Relaxed point defects in LiSr2Pt4Si3 (P-4m2)

Each is one defect in a periodic cell, named by the atoms that it adds and removes. Nearby atoms may have rearranged, and its site needn't be the most stable one. Unless it was free, the lattice is the bulk crystal's, which may come from another functional.

One Sr vacancy (Li5Pt20Si15Sr9), relaxed in r2SCAN:
49
Lattice="-4.274 -8.5481 0 -8.5481 4.274 0 8.5481 4.274 -10.0335" pbc="T T T"
Si 2.239 -2.183 -10.027
Li 4.302 -0.175 -10.017
Li -0.013 -0.048 -9.986
Si 6.421 2.049 -10.024
Li 4.365 4.184 -9.996
Si 2.174 6.363 -10.028
Pt 2.306 -4.292 -8.788
Pt -2.245 0.002 -8.788
Pt 2.144 4.187 -8.76
Pt 2.179 -0.098 -8.71
Pt -2.171 4.178 -8.663
Sr 0.022 6.366 -7.652
Sr 0.026 -2.209 -7.629
Sr -0.02 2.076 -7.602
Sr 4.305 2.087 -7.594
Li -4.247 2.022 -7.517
Si -2.12 -0.09 -6.369
Si -6.271 0.029 -6.363
Si 2.116 -0.065 -6.288
Si 2.129 4.204 -6.305
Si -2.215 4.294 -6.222
Pt 0.072 -4.33 -5.066
Pt -4.131 -0.018 -5.057
Pt -0.043 -0.004 -5.065
Pt -2.139 2.068 -5.069
Pt 2.265 2.118 -5.063
Pt -4.341 3.957 -5.119
Pt -2.096 -2.286 -5.041
Pt 2.052 -2.225 -5.033
Pt -6.304 -2.004 -5.04
Pt -0.096 4.216 -5.043
Si -8.45 -2.314 -3.906
Si -4.212 -2.172 -3.782
Si -0.007 -2.169 -3.758
Si 0.049 2.09 -3.841
Si -4.299 2 -3.743
Sr -6.385 -4.359 -2.498
Sr -2.101 -4.347 -2.491
Sr -6.425 -0.069 -2.427
Sr -2.071 -0.073 -2.41
Sr -6.409 4.21 -2.448
Pt -4.242 -6.515 -1.39
Pt -8.533 -2.237 -1.397
Pt -4.26 -2.237 -1.311
Pt -8.525 2.111 -1.271
Pt -4.228 2.064 -1.304
Si -10.731 -2.171 -0.005
Si -6.413 -2.243 -0.004
Li -8.603 -0.085 -0.026
